Relaxed surfaces of Eu2Ag14Pd3 (R-3m)

Miller indices refer to the conventional cell with roughly a = 9.5 Å, c = 14.0 Å. A slab's termination, or an adsorbate's site, needn't be the most stable one. Unless it was free, the lattice is the bulk crystal's, which may come from another functional.

A (0001) slab (28 Ag, 4 Eu and 6 Pd atoms, net moment 28.2 μB), relaxed in RPBE with the first 20 atoms held:
38
Lattice="9.7537 0 0 -4.8768 8.4469 0 0 0 23.6543" pbc="T T F"
Ag 0 0 6.591
Ag -2.409 4.24 7.364
Ag 2.409 4.24 7.364
Ag 0 8.413 7.364
Pd 0 2.721 7.488
Pd -2.52 7.086 7.488
Pd 2.52 7.086 7.488
Ag 2.418 1.396 7.646
Ag 7.336 1.396 7.646
Ag 4.877 5.655 7.646
Ag 0 5.631 8.254
Eu 0 0 9.772
Ag -1.455 3.111 9.832
Ag 1.455 3.111 9.832
Ag -2.91 5.631 9.832
Ag 2.91 5.631 9.832
Ag -1.455 8.151 9.832
Ag 1.455 8.151 9.832
Eu 4.877 2.816 9.893
Ag 0 5.631 11.261
Ag 2.455 1.417 12.014
Ag 7.299 1.417 12.014
Ag 4.877 5.612 12.014
Pd -2.436 4.225 12.251
Pd 2.436 4.225 12.251
Pd 0 8.444 12.251
Ag 0 2.814 12.38
Ag -2.44 7.04 12.38
Ag 2.44 7.04 12.38
Ag 4.877 2.816 13.419
Eu 0 0 14.165
Eu 0 5.631 14.312
Ag 3.395 0.294 14.6
Ag 6.359 0.294 14.6
Ag 1.952 2.793 14.6
Ag 7.801 2.793 14.6
Ag 3.434 5.36 14.6
Ag 6.32 5.36 14.6

A (0001) slab (28 Ag, 4 Eu and 6 Pd atoms, net moment 28.2 μB), relaxed in RPBE with the first 19 atoms held:
38
Lattice="9.7537 0 0 -4.8768 8.4469 0 0 0 23.6543" pbc="T T F"
Ag 3.409 0.304 6.557
Ag 6.345 0.304 6.557
Ag 1.968 2.8 6.557
Ag 7.786 2.8 6.557
Ag 3.436 5.343 6.557
Ag 6.318 5.343 6.557
Eu 0 5.631 6.833
Eu 0 0 6.963
Ag 4.877 2.816 7.746
Ag 0 2.819 8.735
Ag -2.436 7.037 8.735
Ag 2.436 7.037 8.735
Pd 4.877 0 8.931
Pd -2.438 4.223 8.931
Pd 2.438 4.223 8.931
Ag 2.441 1.41 9.128
Ag 7.312 1.41 9.128
Ag 4.877 5.628 9.128
Ag 0 5.631 9.893
Eu 4.877 2.816 11.268
Ag -1.448 3.113 11.297
Ag 1.448 3.113 11.297
Ag -2.904 5.637 11.297
Ag 2.904 5.637 11.297
Ag -1.457 8.144 11.297
Ag 1.457 8.144 11.297
Eu 0 0 11.478
Ag 0 5.631 12.888
Ag 2.423 1.399 13.502
Ag 7.331 1.399 13.502
Ag 4.877 5.649 13.502
Pd 0 2.711 13.651
Pd -2.529 7.092 13.651
Pd 2.529 7.092 13.651
Ag -2.406 4.242 13.766
Ag 2.406 4.242 13.766
Ag 0 8.41 13.766
Ag 0 0 14.617

A (0001) slab with O added as an adsorbate (28 Ag, 4 Eu, 1 O and 6 Pd atoms, net moment 27.9 μB), relaxed in RPBE with the first 20 atoms held:
39
Lattice="9.7537 0 0 -4.8768 8.4469 0 0 0 23.6543" pbc="T T F"
Ag 0 0 6.591
Ag -2.409 4.24 7.364
Ag 2.409 4.24 7.364
Ag 0 8.413 7.364
Pd 0 2.721 7.488
Pd -2.52 7.086 7.488
Pd 2.52 7.086 7.488
Ag 2.418 1.396 7.646
Ag 7.336 1.396 7.646
Ag 4.877 5.655 7.646
Ag 0 5.631 8.254
Eu 0 0 9.772
Ag -1.455 3.111 9.832
Ag 1.455 3.111 9.832
Ag -2.91 5.631 9.832
Ag 2.91 5.631 9.832
Ag -1.455 8.151 9.832
Ag 1.455 8.151 9.832
Eu 4.877 2.816 9.893
Ag 0 5.631 11.261
Ag 2.475 1.429 11.99
Ag 7.307 1.433 12.058
Ag 4.895 5.611 12.058
Pd 7.27 4.197 12.247
Ag 2.514 7.083 12.199
Pd 4.898 0.003 12.288
Ag 0.007 2.837 12.321
Pd 2.452 4.24 12.288
Ag -2.417 7.034 12.321
Ag 4.833 2.79 13.305
Ag 3.199 0.147 14.591
Ag 1.726 2.697 14.591
Ag -1.641 2.94 14.639
Ag -3.151 5.555 14.639
Eu 0.678 6.023 14.581
Ag 6.123 0.78 14.732
Ag 3.737 4.913 14.732
Eu 4.316 8.123 14.701
O 2.492 7.07 15.329

A (0001) slab (28 Ag, 4 Eu and 6 Pd atoms, net moment 28.4 μB), relaxed in RPBE with the first 20 atoms held:
38
Lattice="9.7537 0 0 -4.8768 8.4469 0 0 0 23.6543" pbc="T T F"
Ag 0 0 6.591
Ag -2.409 4.24 7.364
Ag 2.409 4.24 7.364
Ag 0 8.413 7.364
Pd 0 2.721 7.488
Pd -2.52 7.086 7.488
Pd 2.52 7.086 7.488
Ag 2.418 1.396 7.646
Ag 7.336 1.396 7.646
Ag 4.877 5.655 7.646
Ag 0 5.631 8.254
Eu 0 0 9.772
Ag -1.455 3.111 9.832
Ag 1.455 3.111 9.832
Ag -2.91 5.631 9.832
Ag 2.91 5.631 9.832
Ag -1.455 8.151 9.832
Ag 1.455 8.151 9.832
Eu 4.877 2.816 9.893
Ag 0 5.631 11.261
Ag 2.457 1.419 12.013
Ag 7.299 1.419 12.014
Ag 4.879 5.612 12.014
Pd -2.431 4.228 12.259
Pd 2.435 4.227 12.259
Pd 0.002 8.442 12.259
Ag 0.002 2.805 12.388
Ag -2.447 7.046 12.388
Ag 2.451 7.046 12.389
Ag 4.88 2.817 13.466
Eu 0.017 5.641 14.321
Eu 4.871 8.444 14.256
Ag 3.389 0.297 14.615
Ag 6.361 0.311 14.616
Ag 1.952 2.786 14.615
Ag 7.81 2.794 14.617
Ag 3.449 5.354 14.616
Ag 6.324 5.367 14.617

A (0001) slab with CO added as an adsorbate (28 Ag, 1 C, 4 Eu, 1 O and 6 Pd atoms, net moment 28.6 μB), relaxed in RPBE with the first 19 atoms held:
40
Lattice="9.7537 0 0 -4.8768 8.4469 0 0 0 23.6543" pbc="T T F"
Ag 3.409 0.304 6.557
Ag 6.345 0.304 6.557
Ag 1.968 2.8 6.557
Ag 7.786 2.8 6.557
Ag 3.436 5.343 6.557
Ag 6.318 5.343 6.557
Eu 0 5.631 6.833
Eu 0 0 6.963
Ag 4.877 2.816 7.746
Ag 0 2.819 8.735
Ag -2.436 7.037 8.735
Ag 2.436 7.037 8.735
Pd 4.877 0 8.931
Pd -2.438 4.223 8.931
Pd 2.438 4.223 8.931
Ag 2.441 1.41 9.128
Ag 7.312 1.41 9.128
Ag 4.877 5.628 9.128
Ag 0 5.631 9.893
Eu 4.907 2.798 11.269
Ag -1.425 3.129 11.29
Ag 1.472 3.103 11.297
Ag 2.925 5.621 11.297
Ag -2.88 5.67 11.336
Ag -1.473 8.106 11.336
Ag 1.454 8.116 11.29
Eu 9.731 0.013 11.406
Ag 0.083 5.583 12.888
Ag 2.451 1.352 13.482
Ag 7.376 1.372 13.468
Ag 4.932 5.648 13.482
Pd 0.044 2.688 13.644
Pd 2.571 7.065 13.644
Ag -2.38 4.178 13.772
Ag 2.487 4.196 13.774
Ag 0.069 8.419 13.772
Pd -2.383 7.007 13.927
Ag -4.858 8.436 14.575
C -2.055 6.818 15.815
O -1.882 6.718 16.954
